Relaxed surfaces of PtGa2 (Fm-3m)

Miller indices refer to the conventional cell with roughly a = 5.9 Å. A slab's termination, or an adsorbate's site, needn't be the most stable one. Unless it was free, the lattice is the bulk crystal's, which may come from another functional.

A (111) slab (10 Ga and 5 Pt atoms), relaxed in r2SCAN:
15
Lattice="4.1964 0 0 -2.0982 3.6342 0 0 0 29.6385" pbc="T T F"
Ga 2.098 1.211 7.293
Pt 0 0 7.99
Ga 0 2.423 8.809
Ga 0 0 10.545
Pt 0 2.423 11.378
Ga 2.098 1.211 12.257
Ga 0 2.423 13.954
Pt 2.098 1.211 14.819
Ga 0 0 15.685
Ga 2.098 1.211 17.381
Pt 0 0 18.261
Ga 0 2.423 19.094
Ga 0 0 20.829
Pt 0 2.423 21.648
Ga 2.098 1.211 22.345

A (331) slab (20 Ga and 10 Pt atoms), relaxed in r2SCAN:
30
Lattice="4.1964 0 0 2.0982 9.1458 0 0 0 27.1542" pbc="T T F"
Ga 2.105 1.278 7.333
Pt 2.106 9.04 7.554
Ga 4.205 7.605 7.748
Ga 4.204 4.754 8.492
Pt 2.108 3.346 8.798
Ga 4.207 1.911 9.146
Ga 2.107 8.149 9.885
Pt 4.209 6.716 10.181
Ga 2.112 5.258 10.512
Ga 2.102 2.409 11.184
Pt 4.202 0.971 11.524
Ga 4.205 8.662 11.864
Ga 4.196 5.767 12.566
Pt 2.1 4.315 12.905
Ga 4.201 2.877 13.241
Ga 4.192 0.011 13.913
Pt 4.194 7.719 14.25
Ga 2.098 6.267 14.588
Ga 2.09 3.372 15.29
Pt 4.19 1.918 15.631
Ga 2.094 0.479 15.97
Ga 4.183 6.776 16.643
Pt 2.086 5.318 16.973
Ga 4.188 3.885 17.269
Ga 4.185 0.977 18.009
Pt 4.186 8.688 18.356
Ga 2.09 7.28 18.662
Ga 2.09 4.429 19.406
Pt 4.188 2.994 19.6
Ga 2.091 1.61 19.822

A (110) slab (14 Ga and 7 Pt atoms), relaxed in r2SCAN:
21
Lattice="4.1964 0 0 0 5.9346 0 0 0 26.8092" pbc="T T F"
Ga 2.098 1.428 7.143
Ga 2.098 4.507 7.143
Pt 0 0 7.201
Ga 0 1.491 9.228
Pt 2.098 2.967 9.194
Ga 0 4.444 9.228
Pt 0 0 11.305
Ga 2.098 1.485 11.312
Ga 2.098 4.45 11.312
Ga 0 1.488 13.405
Pt 2.098 2.967 13.405
Ga 0 4.447 13.405
Pt 0 0 15.504
Ga 2.098 1.485 15.498
Ga 2.098 4.45 15.498
Ga 0 1.491 17.581
Pt 2.098 2.967 17.615
Ga 0 4.444 17.581
Pt 0 0 19.608
Ga 2.098 1.428 19.666
Ga 2.098 4.507 19.666

A (211) slab (40 Ga and 20 Pt atoms), relaxed in r2SCAN:
60
Lattice="8.3928 0 0 0 10.279 0 0 0 26.334" pbc="T T F"
Ga 2.098 0.804 7.34
Pt 2.098 3.242 7.298
Ga 6.295 0.937 7.396
Ga 4.297 2.595 8.252
Ga 8.292 2.595 8.252
Pt 4.219 10.264 8.382
Pt 8.37 10.264 8.382
Ga 0.002 7.734 8.474
Ga 4.195 7.734 8.474
Ga 6.295 4.265 9.328
Ga 2.098 4.333 9.495
Pt 6.295 6.782 9.528
Pt 2.098 6.849 9.583
Ga 2.098 9.407 9.622
Ga 6.295 9.37 9.64
Pt 4.215 3.375 10.673
Pt 8.374 3.375 10.673
Ga 4.208 0.813 10.782
Ga 8.381 0.813 10.782
Ga 4.201 5.939 10.759
Ga 8.388 5.939 10.759
Ga 6.295 2.527 11.904
Ga 2.098 2.567 11.892
Ga 6.295 7.683 11.931
Pt 2.098 0.004 12.031
Ga 2.098 7.721 11.969
Pt 6.295 10.235 12.064
Ga 0.012 4.273 13.094
Ga 4.184 4.273 13.094
Pt 4.198 6.853 13.167
Pt 8.391 6.853 13.167
Ga 0.012 9.432 13.24
Ga 4.184 9.432 13.24
Pt 2.098 3.423 14.303
Pt 6.295 3.47 14.269
Ga 2.098 0.859 14.442
Ga 6.295 0.899 14.43
Ga 2.098 5.985 14.365
Ga 6.295 6.023 14.402
Ga 4.208 2.613 15.552
Ga 8.381 2.613 15.552
Ga 4.201 7.767 15.575
Ga 8.388 7.767 15.575
Pt 4.215 0.051 15.661
Pt 8.374 0.051 15.661
Ga 2.098 4.299 16.712
Ga 6.295 4.336 16.694
Pt 2.098 6.856 16.751
Pt 6.295 6.924 16.806
Ga 2.098 9.373 16.839
Ga 6.295 9.441 17.006
Ga 0.002 5.971 17.86
Ga 4.195 5.971 17.86
Pt 4.219 3.441 17.952
Pt 8.37 3.441 17.952
Ga 4.297 0.831 18.082
Ga 8.292 0.831 18.082
Ga 6.295 2.489 18.938
Pt 2.098 0.184 19.036
Ga 2.098 2.622 18.994
